Relaxed crystal structures

NbS3 (P21/m), relaxed in r2SCAN+D4:
{"group": "P2_1/m", "cell": {"a": 9.636, "b": 3.358, "c": 14.815, "beta": 107.89}, "sites": [["Nb", "2e", 0.0237, 0.25, 0.3817], ["Nb", "2e", 0.3394, 0.25, 0.0404], ["Nb", "2e", 0.3935, 0.25, 0.7041], ["S", "2e", 0.1268, 0.25, 0.5646], ["S", "2e", 0.4061, 0.25, 0.223], ["S", "2e", 0.4607, 0.25, 0.9057], ["S", "2e", 0.5853, 0.25, 0.413], ["S", "2e", 0.772, 0.25, 0.2529], ["S", "2e", 0.7733, 0.25, 0.6011], ["S", "2e", 0.8261, 0.25, 0.0686], ["S", "2e", 0.8382, 0.25, 0.9321], ["S", "2e", 0.9326, 0.25, 0.7332]]}

NbS3 (P-1), relaxed in r2SCAN+D4:
{"group": "P-1", "cell": {"a": 5.001, "b": 6.757, "c": 9.244, "alpha": 89.9, "beta": 97.14, "gamma": 89.98}, "sites": [["Nb", "2i", 0.2831, 0.1492, 0.6454], ["Nb", "2i", 0.2859, 0.5972, 0.6542], ["S", "2i", 0.7599, 0.1339, 0.5436], ["S", "2i", 0.7648, 0.6144, 0.5627], ["S", "2i", 0.4771, 0.1232, 0.1894], ["S", "2i", 0.4668, 0.633, 0.1648], ["S", "2i", 0.8784, 0.1238, 0.1881], ["S", "2i", 0.8674, 0.6323, 0.1592]]}

TiSe3 (P21/m), relaxed in r2SCAN+D4:
{"group": "P2_1/m", "cell": {"a": 5.34, "b": 3.554, "c": 9.34, "beta": 97.74}, "sites": [["Ti", "2e", 0.2852, 0.25, 0.6546], ["Se", "2e", 0.7626, 0.25, 0.5491], ["Se", "2e", 0.4556, 0.25, 0.1813], ["Se", "2e", 0.8876, 0.25, 0.175]]}

TiS3 (P21/m), relaxed in r2SCAN+D4:
{"group": "P2_1/m", "cell": {"a": 5.001, "b": 3.404, "c": 8.863, "beta": 97.36}, "sites": [["Ti", "2e", 0.2841, 0.25, 0.6515], ["S", "2e", 0.7617, 0.25, 0.5497], ["S", "2e", 0.4724, 0.25, 0.1796], ["S", "2e", 0.8781, 0.25, 0.1768]]}

NbS3 (P21/m), relaxed in r2SCAN+D4:
{"group": "P2_1/m", "cell": {"a": 4.986, "b": 3.362, "c": 9.245, "beta": 96.59}, "sites": [["Nb", "2e", 0.282, 0.25, 0.6509], ["S", "2e", 0.7616, 0.25, 0.5543], ["S", "2e", 0.4755, 0.25, 0.1748], ["S", "2e", 0.8813, 0.25, 0.1718]]}
